Relaxed crystal structures

Sr2LuSbO6 (C2/m), relaxed in r2SCAN:
{"group": "I2/m", "cell": {"a": 5.825, "b": 5.789, "c": 8.155, "beta": 89.54}, "sites": [["Sr", "4i", 0.4913, 0, 0.2483], ["Lu", "2a", 0, 0, 0], ["Sb", "2c", 0.5, 0.5, 0], ["O", "4i", 0.9237, 0, 0.2629], ["O", "8j", 0.2636, 0.2597, 0.0417]]}

Sr2ZnWO6 (C2/m), relaxed in r2SCAN:
{"group": "I2/m", "cell": {"a": 5.649, "b": 5.6, "c": 7.898, "beta": 89.88}, "sites": [["Sr", "4i", 0.4965, 0, 0.2504], ["Zn", "2a", 0, 0, 0], ["W", "2c", 0.5, 0.5, 0], ["O", "4i", 0.9426, 0, 0.2609], ["O", "8j", 0.262, 0.2592, 0.0303]]}

Sr2CdWO6 (C2/m), relaxed in r2SCAN:
{"group": "I2/m", "cell": {"a": 5.836, "b": 5.75, "c": 8.156, "beta": 88.88}, "sites": [["Sr", "4i", 0.4881, 0, 0.2482], ["Cd", "2a", 0, 0, 0], ["W", "2c", 0.5, 0.5, 0], ["O", "4i", 0.9112, 0, 0.2746], ["O", "8j", 0.2743, 0.2659, 0.0501]]}

Sr2LuAsO6 (C2/m), relaxed in r2SCAN:
{"group": "I2/m", "cell": {"a": 5.652, "b": 5.619, "c": 7.94, "beta": 89.81}, "sites": [["Sr", "4i", 0.498, 0, 0.2489], ["Lu", "2a", 0, 0, 0], ["As", "2c", 0.5, 0.5, 0], ["O", "4i", 0.9558, 0, 0.2705], ["O", "8j", 0.2712, 0.269, 0.023]]}

SrLuO2F (P-3m1), relaxed in r2SCAN:
{"group": "P-3m1", "cell": {"a": 3.682, "c": 12.25}, "sites": [["Lu", "2d", "1/3", "2/3", 0.1131], ["Sr", "2d", "1/3", "2/3", 0.6522], ["O", "2d", "1/3", "2/3", 0.9315], ["O", "2c", 0, 0, 0.2297], ["F", "2d", "1/3", "2/3", 0.4331]]}

Sr2CdWO6 (R-3), relaxed in r2SCAN:
{"group": "R-3", "cell": {"a": 5.843, "c": 13.888}, "sites": [["Sr", "6c", 0, 0, 0.2533], ["Cd", "3a", 0, 0, 0], ["W", "3b", 0, 0, 0.5], ["O", "18f", 0.0346, 0.4428, 0.246]]}

Sr2LuSbO6 (R-3), relaxed in r2SCAN:
{"group": "R-3", "cell": {"a": 5.82, "c": 14.071}, "sites": [["Sr", "6c", 0, 0, 0.2524], ["Lu", "3a", 0, 0, 0], ["Sb", "3b", 0, 0, 0.5], ["O", "18f", 0.2396, 0.352, 0.086]]}

Sr2LuSbO6 (R-3), relaxed in HSE06:
{"group": "R-3", "cell": {"a": 5.817, "c": 14.076}, "sites": [["Sr", "6c", 0, 0, 0.2528], ["Lu", "3a", 0, 0, 0], ["Sb", "3b", 0, 0, 0.5], ["O", "18f", 0.2417, 0.3533, 0.0862]]}

SrLu2ZrO6 (R3), relaxed in r2SCAN:
{"group": "R3", "cell": {"a": 5.696, "c": 14.935}, "sites": [["Sr", "3a", 0, 0, 0.365], ["Zr", "3a", 0, 0, 0.1375], ["Lu", "3a", 0, 0, 0.6298], ["Lu", "3a", 0, 0, 0.8445], ["O", "9b", 0.2914, -0.0185, 0.2283], ["O", "9b", 0.6836, 0.9224, 0.7369]]}

Sr2LuSbO6 (I4/m), relaxed in r2SCAN:
{"group": "I4/m", "cell": {"a": 5.755, "c": 8.297}, "sites": [["Sr", "4d", 0, 0.5, 0.25], ["Lu", "2a", 0, 0, 0], ["Sb", "2b", 0, 0, 0.5], ["O", "4e", 0, 0, 0.261], ["O", "8h", 0.3158, 0.2089, 0]]}
